Relaxed structures: amorphous Hf40Si31Al29 oxynitride with 21% N

A learned potential made each cell by melting and quenching, and DFT then relaxed it at 0 K.

A cell of the glass, with its volume free (Al11Hf15N13O49Si11), relaxed in r2SCAN+rVV10:
99
Lattice="10.7569 0 0 0 10.7569 0 0 0 10.7569" pbc="T T T"
O 5.055 6.657 0.052
Si 7.662 3.368 0.187
O 2.427 5.543 0.282
O 10.739 9.445 0.303
O 4.523 3.41 0.398
O 5.414 0.738 0.549
Si 1.485 1.296 0.523
Al 0.108 3.69 0.495
O 9.1 4.021 0.619
O 7.078 9.343 0.652
O 1.949 2.873 0.838
Hf 7.451 0.439 0.967
Hf 5.856 7.812 1.319
Si 3.477 3.076 1.529
O 7.413 6.632 1.485
O 7.089 2.74 1.598
Hf 9.273 6.192 1.673
Si 1.941 5.513 1.807
N 0.395 4.78 1.979
O 9.085 0.431 2.131
O 1.152 0.771 2.064
O 4.294 9.454 2.064
Al 4.857 0.338 2.212
O 3.227 4.48 2.417
Hf 10.576 9.65 2.353
N 3.63 1.7 2.539
O 2.186 6.841 2.599
O 9.76 7.834 2.652
O 6.567 0.437 2.886
O 4.655 7.159 2.876
Al 3.179 8.304 2.923
O 1.567 9.178 3.092
Si 2.17 1.311 3.376
Hf 6.846 3.232 3.532
N 8.618 5.027 3.453
Al 4.275 5.582 3.533
Hf 10.17 3.758 3.629
O 1.421 2.726 3.807
N 5.982 5.035 3.753
Hf 8.357 0.464 4.16
Si 7.368 5.891 4.256
O 7.681 7.468 4.379
N 9.949 9.965 4.359
N 8.667 2.507 4.557
O 2.19 0.384 4.658
O 5.557 2.297 4.701
Al 9.318 8.188 4.743
O 3.296 8.56 4.698
O 3.137 5.2 4.842
Al 1.919 3.898 5.055
Hf 1.288 9.291 5.248
N 0.144 4.474 5.335
N 0.184 7.461 5.332
O 7.231 0.161 5.803
O 7.4 5.364 5.91
Si 4.122 8.441 6.067
Si 0.242 6.016 6.182
O 4.832 6.951 6.2
O 2.961 3.233 6.307
Hf 5.732 1.446 6.43
O 5.22 9.573 6.383
Hf 8.651 3.708 6.456
N 8.812 8.719 6.535
Hf 3.542 5.306 6.912
O 0.502 10.108 6.98
Al 6.292 6.243 7.072
O 2.843 8.645 7.066
N 7.095 2.663 7.169
N 1.589 5.845 7.158
O 9.629 5.775 7.223
Hf 6.996 9.434 7.387
Si 9.845 9.649 7.497
Al 8.812 7.267 7.718
O 5.41 4.941 7.792
O 4.117 1.575 7.905
O 9.471 2.542 7.933
Si 2.864 2.66 7.854
O 1.492 1.881 8.057
N 7.054 7.488 8.087
O 8.799 10.69 8.215
Al 7.941 1.526 8.399
O 6.343 0.37 8.485
N 3.098 4.07 8.74
O 3.587 6.506 8.706
O 9.957 8.393 8.71
Al 3.105 8.188 8.762
Al 0.142 2.483 8.874
Hf 1.634 5.604 9.191
O 4.284 9.259 9.402
Hf 4.492 0.372 9.6
O 0.329 4.108 9.554
O 1.576 7.852 9.559
Hf 4.832 4.97 9.814
O 6.775 4.343 10.081
Si 0.079 8.173 10.111
O 7.925 1.891 10.175
O 2.617 0.591 10.43
O 0.077 1.799 10.574
O 10.314 6.746 10.675

A cell of the glass, with its volume free (Al11Hf15N13O51Si12), relaxed in r2SCAN+rVV10:
102
Lattice="10.626 0 0 0 10.626 0 0 0 10.626" pbc="T T T"
O 1.181 5.391 0.098
N 8.325 9.342 0.266
Al 2.879 5.512 0.35
O 6.139 4.151 0.594
Si 10.401 5.848 0.627
N 5.882 7.648 0.603
O 10.358 7.467 0.849
Hf 1.569 8.683 0.811
O 9.833 1.77 1.207
N 6.726 0.932 1.332
Hf 1.193 1.178 1.287
O 2.724 7.12 1.274
O 3.736 2.101 1.46
O 2.71 10.075 1.652
O 3.359 4.84 1.915
O 1.282 3.095 1.951
Al 5.258 1.532 2.189
O 10.175 5.155 2.15
Hf 9.024 8.732 2.211
Al 10.153 3.265 2.346
Al 6.591 4.213 2.303
Si 5.936 7.3 2.273
O 0.216 9.819 2.294
O 8.222 3.462 2.436
Hf 8.271 1.432 2.565
O 6.621 5.895 2.668
Al 3.162 6.335 2.946
O 6.974 8.479 2.9
O 5.387 3.095 3.033
O 4.533 7.481 3.128
O 4.685 0.117 3.185
O 2.121 1.175 3.249
Si 3.058 10.414 3.225
Hf 3.139 3.268 3.27
O 9.602 7.331 3.484
O 8.676 10.218 3.52
Si 10.477 6.011 3.631
O 1.459 6.249 3.721
N 10.039 1.983 3.796
Hf 0.261 0.045 4.302
O 3.874 5.083 4.302
Hf 6.537 9.953 4.286
O 7.017 1.294 4.353
N 2.258 9.505 4.385
O 1.695 3.683 4.717
N 10.046 5.022 4.972
O 3.839 2.208 5.192
O 7.601 3.922 5.39
Hf 10.435 2.929 5.539
O 4.855 10.122 5.648
O 1.031 1.272 5.704
Si 4.304 5.826 5.66
Al 7.284 2.259 5.83
O 5.707 6.515 5.798
O 3.002 6.876 5.762
O 7.224 9.22 5.928
Si 8.589 5.036 6.008
Hf 3.317 8.863 5.986
Hf 1.412 5.444 6.12
N 9.952 9.822 6.083
Al 2.391 2.269 6.19
Al 4.682 1.131 6.344
O 8.194 6.565 6.444
O 0.188 7.141 6.436
O 8.907 1.729 6.483
Si 0.208 8.672 6.918
O 6.138 1.743 6.988
O 3.828 4.965 7.004
N 1.426 3.514 7.101
Hf 6.596 7.812 7.1
Si 9.484 0.39 7.217
O 1.756 9.18 7.166
O 3.217 1.01 7.401
N 9.199 4.497 7.498
O 4.601 8.082 7.624
O 0.169 0.689 8.117
O 1.052 5.642 8.223
Hf 9.376 6.499 8.232
O 8.505 0.038 8.526
O 10.24 8.476 8.483
Si 4.153 4.87 8.606
Hf 1.926 0.041 8.748
Si 1.361 4.052 8.719
O 5.711 4.418 8.653
N 7.633 7.401 8.881
Al 9.23 3.73 9.148
N 5.989 9.56 9.404
O 7.767 2.802 9.523
O 0.213 3.237 9.525
N 3.009 3.916 9.468
O 3.921 6.176 9.575
Al 9.607 9.723 9.637
Hf 4.419 8.194 9.667
O 5.322 2.076 9.777
Si 6.295 3.448 9.825
N 2.643 9.034 9.755
Hf 6.936 0.572 9.944
O 9.301 5.362 10.125
O 2.283 1.386 10.167
Si 7.062 8.367 10.202
Al 3.653 2.418 10.367
O 0.462 10.242 10.425

A cell of the glass, with its volume free (Al11Hf15N13O49Si11), relaxed in r2SCAN+rVV10:
99
Lattice="10.6185 0 0 0 10.6185 0 0 0 10.6185" pbc="T T T"
O 6.542 9.729 0.137
O 0.296 3.182 0.392
Hf 6.918 6.066 0.356
Al 0.823 7.528 0.402
Al 1.277 1.724 0.453
Hf 6.092 2.979 0.555
Hf 9.066 2.226 0.701
N 2.683 7.649 0.69
O 2.951 1.926 0.835
Hf 3.595 5.77 0.83
N 7.73 4.227 1.13
O 10.581 0.89 1.282
Si 8.807 8.105 1.441
Si 3.074 9.183 1.431
O 7.284 1.483 1.542
O 10.4 8.147 1.667
N 5.355 6.176 1.757
O 2.758 4.525 1.974
O 7.877 6.925 2.097
O 8.479 9.584 2.072
O 4.425 9.768 2.2
Hf 6.452 10.172 2.24
Al 3.287 2.898 2.296
O 5.077 3.056 2.274
Si 8.642 4.602 2.528
O 9.967 5.525 2.522
N 1.98 9.645 2.642
O 9.195 3.01 2.707
Hf 10.579 10.113 2.756
Hf 6.277 6.695 3.49
O 6.383 8.641 3.504
Hf 6.527 2.912 3.742
O 1.512 6.758 3.662
O 5.858 0.805 3.765
Si 0.337 5.672 3.848
N 2.8 2.068 3.866
N 7.582 4.835 3.882
Hf 3.504 0.15 3.998
O 10.547 0.85 4.148
N 0.701 4.049 4.153
O 10.297 8.794 4.274
Al 1.471 8.346 4.423
Hf 9.881 2.561 4.596
O 7.939 1.883 4.745
Si 2.049 3.273 4.839
O 9.872 6.26 5.014
O 5.268 6.081 5.176
N 2.222 9.923 5.22
O 5.538 3.133 5.341
O 3.079 4.346 5.355
Al 8.356 5.387 5.535
Hf 6.803 0.554 5.748
O 8.144 9.837 5.792
O 4.826 10.36 5.763
Al 4.657 4.55 5.902
O 7.688 7.114 5.85
Hf 9.426 8.286 5.986
O 1.121 2.689 6.214
N 9.318 3.888 6.306
N 1.113 7.954 6.262
Al 6.108 6.688 6.663
Si 1.623 9.554 6.733
O 6.986 5.012 6.856
Si 0.264 3.891 6.997
O 1.132 5.253 7.087
O 5.169 8.092 7.099
Si 4.518 9.546 7.17
O 7.263 1.721 7.41
O 0.199 10.124 7.387
Si 1.021 6.824 7.489
O 4.498 5.084 7.603
O 9.96 7.1 7.8
N 2.937 9.729 7.893
Hf 8.051 3.704 7.953
O 5.242 10.599 8.23
O 3.714 2.703 8.446
O 7.553 9.368 8.438
O 10.447 3.635 8.557
O 2.162 7.148 8.57
Si 3.927 4.242 8.844
Al 0.071 10.491 9.134
Hf 7.088 0.635 9.155
O 8.072 5.317 9.225
Hf 3.585 0.895 9.299
Al 9.353 6.532 9.366
Al 2.508 8.631 9.435
O 1.438 1.009 9.473
O 5.977 7.313 9.602
O 9.17 0.646 9.728
O 7.678 2.634 9.748
O 2.603 4.688 9.724
Si 7.027 8.545 9.716
Al 0.779 4.466 9.906
O 0.758 9.007 9.899
O 5.048 4.504 10.132
O 5.398 1.436 10.167
N 0.148 6.053 10.306
N 8.371 7.737 10.441
O 3.295 9.894 10.552

A cell of the glass, with its volume free (Al11Hf14N13O49Si12), relaxed in r2SCAN+rVV10:
99
Lattice="10.5824 0 0 0 10.5824 0 0 0 10.5824" pbc="T T T"
Al 0.272 4.41 0.002
O 4.712 9.719 0.054
N 8.803 0.066 0.272
O 4.653 4.035 0.349
O 1.941 3.764 0.535
Hf 3.129 5.41 0.504
O 9.795 7.689 0.533
O 3.171 1.365 0.572
O 1.902 8.737 0.598
O 9.619 3.058 0.675
O 4.458 7.179 0.674
O 7.894 5.824 0.956
Hf 4.975 2.23 1.239
O 7.32 8.589 1.355
O 10.547 5.318 1.535
O 6.91 2.876 1.621
Al 9.24 6.452 1.85
Al 5.734 7.804 1.857
Al 2.285 1.093 2.118
O 0.638 1.328 2.107
O 2.343 6.369 2.124
Al 9.975 2.431 2.313
Hf 8.722 9.898 2.358
Hf 1.705 8.488 2.646
O 8.649 1.299 2.824
O 6.141 6.428 2.783
O 5.74 1.011 2.899
O 3.502 2.118 2.982
O 4.938 8.797 3.006
N 2.604 10.14 3.002
N 10.293 8.82 3.109
Al 7.114 2.065 3.18
O 4.7 4.323 3.244
Hf 0.974 5.403 3.283
N 10.122 3.583 3.738
N 9.512 6.288 3.767
Hf 4.395 10.379 3.905
Si 5.396 5.679 3.95
O 7.623 9.57 3.987
Si 3.665 3.35 4.102
N 2.106 3.964 4.258
O 7.209 3.106 4.534
N 1.416 7.259 4.49
Si 10.242 7.708 4.452
O 4.04 6.337 4.607
Si 0.724 3.246 4.923
Hf 8.668 4.602 4.935
N 6.568 5.404 5.183
O 0.806 1.732 5.445
Si 2.911 7.208 5.378
N 4.461 2.965 5.522
Si 7.245 9.744 5.528
O 3.195 0.548 5.581
O 3.682 8.63 5.668
O 5.695 10.409 5.661
O 9.601 8.115 5.867
Al 6.095 3.643 5.959
O 0.208 4.301 6.107
Si 1.728 0.69 6.271
O 6.742 8.345 6.286
O 8.776 2.828 6.384
N 8.368 0.018 6.452
O 0.878 9.977 6.566
O 2.624 6.49 6.84
Al 5.031 9.011 6.788
O 8.599 5.395 6.898
Al 9.827 9.499 6.904
Hf 4.364 1.592 6.996
Hf 6.817 6.367 7.01
Si 8.076 1.534 7.139
O 6.493 2.07 7.092
O 5.813 4.665 7.526
O 2.293 1.451 7.609
O 4.982 7.409 7.688
Hf 9.783 3.86 7.803
Si 3.551 6.765 8.129
O 4.676 10.328 8.059
N 8.965 1.678 8.64
O 4.056 2.769 8.655
N 9.851 9.238 8.782
O 0.763 3.516 8.966
O 2.823 7.97 8.998
O 6.805 9.572 9.009
Al 5.173 4.1 9.13
O 3.861 5.501 9.09
O 7.472 6.739 9.121
Si 9.846 0.324 9.496
O 9.436 5.053 9.5
Si 5.551 10.482 9.503
Hf 2.179 2.196 9.564
O 0.796 0.75 9.735
O 7.04 4.052 9.667
Hf 0.733 7.893 9.814
Si 7.909 5.399 10.01
O 1.33 6.031 10.014
Hf 8.133 8.628 10.047
N 5.968 1.382 10.182
Al 3.561 8.508 10.546
Hf 7.891 2.096 10.555

A cell of the glass, with its volume free (Al10Hf16N14O50Si12), relaxed in r2SCAN+rVV10:
102
Lattice="10.6394 0 0 0 10.6394 0 0 0 10.6394" pbc="T T T"
O 3.982 3.564 0.089
Si 3.468 7.573 0.243
N 1.926 0.395 0.271
O 7.897 6.531 0.331
O 7.338 9.026 0.266
Al 9.064 9.144 0.314
O 7.173 1.119 0.429
Hf 5.75 2.576 0.672
N 2.718 5.931 0.678
Hf 5.666 10.108 0.727
Al 0.176 3.232 0.869
N 9.794 4.732 1.037
N 3.8 9.003 1.157
Hf 9.733 6.589 1.433
O 6.836 4.1 1.529
Si 2.456 9.963 1.459
O 1.14 9.141 1.903
O 1.613 3.705 2.037
O 10.504 1.95 2.126
O 5.395 1.062 2.224
Si 2.045 5.3 2.156
O 9.169 8.787 2.163
O 0.918 6.437 2.556
O 2.793 0.389 2.715
O 6.059 8.833 2.78
O 7.907 0.247 3.064
Al 7.193 4.809 3.149
Al 10.598 9.36 3.124
O 8.462 6.227 3.166
Si 4.263 0.882 3.322
Al 7.709 9.205 3.297
Hf 1.459 1.931 3.459
Hf 8.994 1.702 3.65
O 3.747 2.42 3.627
O 2.875 5.228 3.581
O 3.46 8.013 3.563
Si 4.869 8.679 3.938
O 0.088 0.273 3.997
N 7.999 3.453 4.014
N 5.622 5.143 4.065
Al 4.138 4.111 4.278
O 4.643 10.315 4.344
Hf 1.952 7.121 4.485
O 0.301 3.026 4.604
N 0.189 8.317 4.605
O 8.159 8.619 4.907
O 0.345 5.65 4.976
Hf 9.289 6.83 4.954
O 5.491 7.75 5.117
O 2.068 0.927 5.303
Si 5.83 6.154 5.409
N 8.545 1.609 5.691
Si 8.03 3.228 5.69
Si 0.128 4.211 5.684
O 7.432 6.125 5.845
O 3.635 3.463 5.87
O 2.383 8.711 5.93
Hf 0.848 9.961 5.906
O 2.606 6.209 6.16
N 9.263 4.243 6.452
O 6.75 3.447 6.689
O 5.011 5.555 6.698
Al 8.317 8.776 6.725
Hf 3.462 1.268 6.782
O 9.544 10.108 6.821
O 1.252 3.971 6.887
Al 2.915 4.678 6.922
O 4.984 0.063 7.044
Si 9.014 1.015 7.16
N 9.305 7.222 7.191
Al 8.31 5.642 7.425
O 10.329 1.792 7.749
Hf 2.561 7.588 7.668
O 4.396 8.158 7.676
O 0.747 8.693 7.815
N 6.959 8.699 7.829
Si 5.43 9.396 7.879
Hf 5.538 4.102 8.044
N 2.173 0.491 8.173
O 4.087 2.584 8.186
O 7.934 0.999 8.339
O 0.991 6.249 8.394
Hf 10.594 3.614 8.514
Si 10.44 7.351 8.496
O 3.402 5.097 8.639
O 6.895 5.682 8.619
O 9.265 5.051 8.875
O 5.328 9.493 9.519
Hf 0.998 9.901 9.538
O 6.59 3.339 9.645
Hf 6.616 7.559 9.579
O 2.446 8.226 9.722
Hf 2.908 1.748 9.769
Al 8.514 1.231 9.953
N 1.494 3.508 9.962
N 10.131 7.915 10.106
O 9.452 2.733 10.168
Si 2.838 4.634 10.159
O 9.741 10.599 10.255
O 4.896 6.994 10.355
O 4.61 1.061 10.524
Hf 8.079 4.601 10.476

A cell of the glass, with its volume free (Al11Hf15N13O49Si11), relaxed in r2SCAN+rVV10:
99
Lattice="10.4931 0 0 0 10.4931 0 0 0 10.4931" pbc="T T T"
Al 8.257 7.273 0.144
O 8.604 5.305 0.157
Si 9.962 9.272 0.452
Hf 2.198 5.07 0.672
Al 2.078 8.21 0.665
Hf 0.523 2.073 0.836
Hf 4.916 8.035 0.751
O 6.784 2.997 0.901
O 3.389 9.411 0.887
Al 3.321 0.661 0.957
O 8.429 8.984 1.014
Al 6.426 1.043 1.14
O 5.928 9.709 1.215
Hf 4.875 3.561 1.347
N 6.733 7.105 1.416
O 3.347 6.908 1.451
N 0.657 8.849 1.549
Si 9.343 5.164 1.643
N 0.252 4.243 1.654
N 4.68 1.532 1.844
O 9.461 6.771 1.863
O 2.112 1.45 2.003
O 9.998 1.706 2.478
N 2.986 4.19 2.502
O 5.442 5.113 2.522
Si 6.844 5.92 2.644
O 7.389 0.645 2.668
O 8.075 4.833 2.654
Hf 7.143 8.878 2.683
O 1.44 6.259 3.123
Al 1.217 4.433 3.223
Hf 0.103 7.806 3.201
Al 3.497 1.567 3.331
Hf 3.532 5.987 3.544
O 4.302 7.904 3.721
O 8.85 8.954 3.664
Hf 9.565 0.413 3.801
O 6.874 6.864 4.001
O 3.29 10.413 3.989
O 0.699 9.546 4.101
Al 6.495 1.072 4.195
O 5.891 9.845 4.325
O 5.104 2.163 4.443
Si 4.341 9.311 4.515
O 0.346 3.694 4.591
O 2.546 2.321 4.687
O 4.864 5.151 4.912
O 9.948 6.572 5.036
O 8.042 1.128 5.058
Si 1.096 2.446 5.443
N 2.382 5.366 5.388
N 0.103 1.12 5.542
Al 6.229 6.102 5.504
Hf 4.012 3.474 5.704
Hf 1.596 9.909 5.832
O 7.205 4.752 5.983
O 3.759 9.18 6.044
Hf 0.187 4.898 6.348
Si 9.622 7.553 6.319
Al 8.944 1.588 6.529
O 8.168 8.228 6.497
N 0.459 8.509 6.72
O 1.494 3.197 6.831
O 9.172 3.424 6.902
Si 2.827 5.799 6.964
N 5.741 7.077 6.992
O 7.007 2.204 7.141
O 4.265 2.077 7.201
Si 7.532 3.785 7.212
O 1.815 0.466 7.509
N 4.017 4.683 7.509
O 9.682 6.362 7.495
O 2.954 7.317 7.564
Si 7.005 8.07 7.636
Al 4.425 8.443 7.64
O 6.218 9.511 7.723
O 1.433 5.487 7.855
O 8.962 0.662 7.976
Hf 5.697 0.989 8.25
Hf 0.808 7.394 8.513
O 4.023 10.04 8.555
N 6.955 4.372 8.679
Hf 5.389 5.679 8.722
Si 2.445 10.385 8.842
Hf 3.305 3.111 8.865
O 7.336 7.392 9.079
O 4.716 7.577 9.381
O 1.766 9.024 9.408
Si 8.833 1.058 9.518
O 4.806 2.023 9.702
O 9.775 8.052 9.774
O 7.202 0.845 9.909
O 9.156 2.645 9.926
O 2.413 1.08 9.956
O 1.672 3.462 10.04
Al 7.816 3.773 10.157
N 4.105 4.609 10.211
O 1.504 6.703 10.304
N 10.056 0.371 10.436
